Relaxed structures from a DFT study of atomic O adsorbed on fluorinated rutile SnO2(110), with 4.7 terminal F and 4.7 bridging F per nm²

They can include metastable forms and reference structures, such as a clean host or a free molecule. Learned potentials proposed many of the starting structures, and made any amorphous part.

A slab (F24O85Sn48), relaxed in r2SCAN+rVV10 with the first 78 atoms held:
157
Lattice="11.7086 0 0 4.0184 10.9974 0 0 0 31" pbc="T T F"
F 2.622 1.834 5.001
F 5.241 3.667 5.001
F 7.865 5.499 5.001
F 10.487 7.33 5.001
F 13.108 9.16 5.001
F 4.019 10.996 5
F 7.162 0.92 5.77
F 9.783 2.751 5.77
F 12.404 4.586 5.769
F 3.317 6.419 5.77
F 5.939 8.251 5.77
F 8.559 10.085 5.769
Sn 11.705 0.003 6.897
Sn 2.618 1.837 6.897
Sn 5.239 3.67 6.898
Sn 7.86 5.502 6.898
Sn 10.481 7.336 6.897
Sn 13.102 9.168 6.897
O 9.626 0.186 7.003
O 4.697 1.655 7.011
O 12.247 2.019 7.004
O 7.318 3.487 7.01
O 3.159 3.853 7.006
O 9.939 5.321 7.011
O 5.781 5.686 7.006
O 12.559 7.154 7.012
O 8.402 7.519 7.005
O 3.473 8.987 7.01
O 11.023 9.352 7.005
O 6.094 10.82 7.011
Sn 5.851 0.004 7.1
Sn 8.472 1.837 7.101
Sn 11.093 3.67 7.098
Sn 13.714 5.503 7.1
Sn 4.627 7.336 7.1
Sn 7.248 9.169 7.099
O 7.161 0.921 8.353
O 9.782 2.755 8.352
O 12.402 4.587 8.352
O 3.316 6.42 8.352
O 5.937 8.254 8.352
O 8.558 10.087 8.352
O 11.704 0.006 8.982
O 2.617 1.838 8.983
O 5.239 3.671 8.984
O 7.86 5.503 8.984
O 10.481 7.336 8.983
O 13.102 9.17 8.983
Sn 1.308 0.92 10.277
Sn 3.929 2.753 10.277
Sn 6.55 4.586 10.278
Sn 9.171 6.419 10.278
Sn 11.792 8.252 10.277
Sn 14.413 10.085 10.277
O 9.217 0.771 10.363
Sn 7.162 0.921 10.416
O 5.106 1.071 10.364
O 11.839 2.604 10.364
Sn 9.783 2.753 10.415
O 7.727 2.903 10.363
O 2.751 4.437 10.364
Sn 12.404 4.586 10.414
O 10.348 4.736 10.364
O 5.373 6.27 10.362
Sn 3.317 6.42 10.415
O 12.969 6.569 10.362
O 7.994 8.103 10.363
Sn 5.938 8.252 10.415
O 3.882 8.402 10.363
O 10.614 9.936 10.362
Sn 8.559 10.085 10.415
O 6.503 10.235 10.362
O 11.706 0.004 11.594
O 2.618 1.837 11.595
O 5.239 3.671 11.595
O 7.86 5.504 11.595
O 10.482 7.336 11.595
O 13.102 9.169 11.594
O 9.775 2.746 12.447
O 12.417 4.59 12.443
O 7.164 0.92 12.473
O 3.321 6.414 12.452
O 5.937 8.249 12.451
O 8.571 10.081 12.456
Sn 2.611 1.835 13.627
Sn 5.236 3.666 13.631
Sn 7.868 5.493 13.631
Sn 10.481 7.345 13.632
Sn 13.101 9.177 13.637
Sn 4.023 10.983 13.635
O 9.658 0.16 13.69
O 4.669 1.684 13.691
O 12.259 1.975 13.694
O 7.289 3.514 13.687
Sn 11.099 3.678 13.733
O 3.182 3.817 13.686
O 9.925 5.368 13.665
O 5.811 5.646 13.688
O 12.54 7.194 13.692
O 8.423 7.479 13.692
O 3.442 9.005 13.676
O 11.05 9.324 13.693
O 6.079 10.848 13.661
Sn 5.851 0.007 13.794
Sn 8.471 1.836 13.801
Sn 13.718 5.508 13.771
Sn 4.633 7.328 13.768
Sn 7.251 9.165 13.763
O 9.76 2.866 15.03
O 12.404 4.582 15.044
O 7.163 0.907 15.12
O 3.33 6.408 15.063
O 5.944 8.24 15.062
O 8.555 10.063 15.07
O 2.587 1.836 15.682
O 5.24 3.647 15.694
O 7.873 5.476 15.699
O 10.471 7.361 15.697
O 13.086 9.197 15.717
O 4.085 10.869 15.692
O 9.57 0.932 16.573
Sn 1.276 0.917 16.929
Sn 3.898 2.747 16.933
Sn 6.546 4.565 16.947
Sn 9.159 6.443 16.939
O 4.992 1.076 16.975
O 11.867 2.6 17.016
O 7.707 2.907 17.045
O 2.78 4.397 17.027
O 10.353 4.836 17.047
O 5.402 6.211 17.043
O 12.948 6.583 16.978
Sn 11.783 8.253 16.968
O 3.882 8.377 17.042
Sn 14.44 9.994 16.978
Sn 9.791 2.895 17.119
Sn 12.43 4.593 17.127
O 7.995 8.058 17.05
Sn 5.935 8.231 17.147
O 10.586 9.888 17.108
O 6.453 10.255 17.056
Sn 7.019 0.939 17.23
Sn 3.318 6.395 17.15
Sn 8.514 10.064 17.16
O 8.921 0.281 17.768
F 2.583 1.834 18.262
F 5.227 3.639 18.262
F 7.877 5.473 18.268
F 10.47 7.329 18.285
F 13.203 8.869 18.308
F 15.689 10.993 18.271
F 9.755 2.702 19.004
F 12.397 4.591 19.026
F 3.308 6.368 19.046
F 5.928 8.222 19.045
F 6.741 1.162 19.099
F 8.503 10.091 19.058

A slab (F24O85Sn48, net moment 2 μB), relaxed in r2SCAN+rVV10 with the first 78 atoms held:
157
Lattice="11.7086 0 0 4.0184 10.9974 0 0 0 31" pbc="T T F"
F 2.622 1.834 5.001
F 5.241 3.667 5.001
F 7.865 5.499 5.001
F 10.487 7.33 5.001
F 13.108 9.16 5.001
F 4.019 10.996 5
F 7.162 0.92 5.77
F 9.783 2.751 5.77
F 12.404 4.586 5.769
F 3.317 6.419 5.77
F 5.939 8.251 5.77
F 8.559 10.085 5.769
Sn 11.705 0.003 6.897
Sn 2.618 1.837 6.897
Sn 5.239 3.67 6.898
Sn 7.86 5.502 6.898
Sn 10.481 7.336 6.897
Sn 13.102 9.168 6.897
O 9.626 0.186 7.003
O 4.697 1.655 7.011
O 12.247 2.019 7.004
O 7.318 3.487 7.01
O 3.159 3.853 7.006
O 9.939 5.321 7.011
O 5.781 5.686 7.006
O 12.559 7.154 7.012
O 8.402 7.519 7.005
O 3.473 8.987 7.01
O 11.023 9.352 7.005
O 6.094 10.82 7.011
Sn 5.851 0.004 7.1
Sn 8.472 1.837 7.101
Sn 11.093 3.67 7.098
Sn 13.714 5.503 7.1
Sn 4.627 7.336 7.1
Sn 7.248 9.169 7.099
O 7.161 0.921 8.353
O 9.782 2.755 8.352
O 12.402 4.587 8.352
O 3.316 6.42 8.352
O 5.937 8.254 8.352
O 8.558 10.087 8.352
O 11.704 0.006 8.982
O 2.617 1.838 8.983
O 5.239 3.671 8.984
O 7.86 5.503 8.984
O 10.481 7.336 8.983
O 13.102 9.17 8.983
Sn 1.308 0.92 10.277
Sn 3.929 2.753 10.277
Sn 6.55 4.586 10.278
Sn 9.171 6.419 10.278
Sn 11.792 8.252 10.277
Sn 14.413 10.085 10.277
O 9.217 0.771 10.363
Sn 7.162 0.921 10.416
O 5.106 1.071 10.364
O 11.839 2.604 10.364
Sn 9.783 2.753 10.415
O 7.727 2.903 10.363
O 2.751 4.437 10.364
Sn 12.404 4.586 10.414
O 10.348 4.736 10.364
O 5.373 6.27 10.362
Sn 3.317 6.42 10.415
O 12.969 6.569 10.362
O 7.994 8.103 10.363
Sn 5.938 8.252 10.415
O 3.882 8.402 10.363
O 10.614 9.936 10.362
Sn 8.559 10.085 10.415
O 6.503 10.235 10.362
O 11.706 0.004 11.594
O 2.618 1.837 11.595
O 5.239 3.671 11.595
O 7.86 5.504 11.595
O 10.482 7.336 11.595
O 13.102 9.169 11.594
O 7.162 0.919 12.454
O 9.784 2.753 12.454
O 12.403 4.585 12.453
O 3.317 6.419 12.451
O 5.939 8.252 12.451
O 8.561 10.086 12.453
Sn 11.706 0.004 13.632
Sn 2.618 1.837 13.629
Sn 5.242 3.671 13.638
Sn 7.858 5.501 13.638
Sn 10.482 7.336 13.63
Sn 13.103 9.168 13.632
O 9.65 0.153 13.686
O 4.675 1.689 13.69
O 12.27 1.986 13.685
O 7.296 3.519 13.677
O 3.185 3.819 13.69
O 9.915 5.354 13.69
O 5.804 5.654 13.68
O 12.538 7.186 13.68
O 8.426 7.483 13.69
O 3.45 9.019 13.681
O 11.048 9.319 13.685
O 6.071 10.852 13.68
Sn 5.852 0.005 13.773
Sn 8.473 1.837 13.77
Sn 11.093 3.67 13.772
Sn 13.714 5.502 13.767
Sn 4.627 7.336 13.767
Sn 7.25 9.169 13.767
O 7.164 0.923 15.067
O 9.781 2.753 15.067
O 12.406 4.587 15.063
O 3.311 6.426 15.059
O 5.934 8.26 15.059
O 8.558 10.084 15.064
O 2.614 1.828 15.69
O 5.253 3.675 15.704
O 7.851 5.492 15.704
O 10.492 7.336 15.69
O 13.107 9.165 15.696
O 4.018 10.996 15.696
Sn 3.93 2.745 16.929
Sn 9.178 6.416 16.929
Sn 14.413 10.085 16.948
O 9.24 0.739 17.044
Sn 1.307 0.917 16.95
O 5.082 1.092 17.032
O 11.863 2.566 17.041
O 2.777 4.401 17.031
Sn 6.545 4.593 16.997
O 10.336 4.766 17.032
O 5.392 6.242 17.006
O 8.019 8.066 17.03
Sn 11.796 8.251 16.95
O 10.642 9.9 17.041
O 7.702 2.939 17.061
Sn 12.409 4.581 17.149
Sn 3.318 6.416 17.141
O 12.952 6.601 17.052
Sn 5.941 8.25 17.141
O 3.86 8.433 17.053
Sn 8.563 10.078 17.149
O 6.479 10.262 17.052
Sn 7.16 0.922 17.152
Sn 9.783 2.755 17.152
F 11.705 0.001 18.28
F 2.621 1.835 18.27
F 5.222 3.624 18.28
F 7.91 5.503 18.28
F 10.482 7.333 18.27
F 13.106 9.168 18.28
F 9.791 2.757 19.05
F 12.416 4.582 19.047
F 3.356 6.388 19.044
F 5.954 8.205 19.044
F 8.56 10.071 19.047
F 7.156 0.914 19.05
O 5.736 5.753 19.942
